Relaxed structures from a DFT study of the aqueous cleavage of the Si-O bond of Si(CH2NH2)(OH)2-OSiH3 (a cluster model of a low-k film or a silane's monolayer) by HF; 3 further explicit waters

They can include metastable forms and fragments. Learned potentials proposed many of the starting structures.

The reactants' complex (1 C, 1 F, 16 H, 1 N, 6 O and 2 Si atoms, singlet), relaxed in B3LYP-D4 in a continuum of water:
27
pbc="F F F"
N -0.341 1.066 1.728
C -0.039 1.716 0.419
Si 0.183 0.556 -1.047
O -1.185 -0.301 -1.319
O 1.486 -0.404 -0.875
O 0.42 1.549 -2.313
Si 1.083 1.847 -3.789
F 1.218 -2.45 0.607
O -2.608 -0.633 1.748
O 1.49 -0.857 2.636
O -1.311 -2.517 0.24
H 0.419 0.414 2.048
H -1.224 0.502 1.711
H 0.876 2.314 0.546
H -0.857 2.418 0.197
H -1.31 -1.153 -0.828
H 1.417 -1.238 -0.31
H 1.254 3.311 -3.93
H 2.4 1.175 -3.902
H 0.179 1.346 -4.853
H -2.787 -0.934 2.652
H -2.212 -1.411 1.289
H -0.456 1.771 2.465
H 1.434 -1.518 1.889
H 2.419 -0.585 2.667
H -0.326 -2.608 0.414
H -1.623 -3.373 -0.089

The products' complex (1 C, 1 F, 16 H, 1 N, 6 O and 2 Si atoms, singlet), relaxed in B3LYP-D4 in a continuum of water:
27
pbc="F F F"
N -0.899 -1.162 1.991
C -1.706 0.091 1.899
Si -0.971 1.406 0.775
O -1.326 1.211 -0.782
O 0.624 1.547 1.074
O 0.263 -0.157 -2.187
Si 0.152 -0.336 -3.793
F -1.707 2.766 1.252
O 1.584 -0.181 3.037
O 2.215 1.062 -0.939
O -0.185 -2.149 -0.512
H -1.396 -1.882 2.528
H 0.006 -0.979 2.475
H -2.71 -0.174 1.538
H -1.82 0.49 2.918
H -0.7 0.657 -1.399
H 1.533 0.588 -1.513
H -1.076 0.309 -4.349
H 0.103 -1.774 -4.196
H 1.317 0.27 -4.505
H 1.279 1.435 0.309
H 1.561 0.186 3.933
H -0.669 -1.571 1.046
H 1.396 0.577 2.442
H 2.474 1.85 -1.44
H 0.022 -1.424 -1.177
H 0.636 -2.656 -0.426

An intermediate (1 C, 1 F, 16 H, 1 N, 6 O and 2 Si atoms, singlet), relaxed in B3LYP-D4 in a continuum of water:
27
pbc="F F F"
N 1.468 0.485 -1.106
C 1.437 0.878 0.334
Si -0.272 0.83 1.179
O -1.025 2.259 1.654
O -0.943 -0.679 1.548
O -1.146 0.91 -0.372
Si -2.247 1.983 -0.941
F 0.56 0.768 2.709
O -1.32 -1.518 -1.821
O 1.265 -2.328 -1.034
O 0.851 -2.747 1.616
H 0.651 0.867 -1.599
H 2.317 0.81 -1.582
H 1.812 1.911 0.405
H 2.154 0.236 0.86
H -0.772 2.555 2.539
H -1.576 -0.988 0.883
H -3.477 2.042 -0.109
H -1.692 3.355 -1.068
H -2.64 1.524 -2.3
H 1.211 -2.566 -0.072
H -0.448 -1.917 -1.622
H -1.288 -0.659 -1.348
H 1.884 -2.953 -1.44
H 1.431 -0.556 -1.199
H 0.21 -1.998 1.697
H 1.595 -2.506 2.189
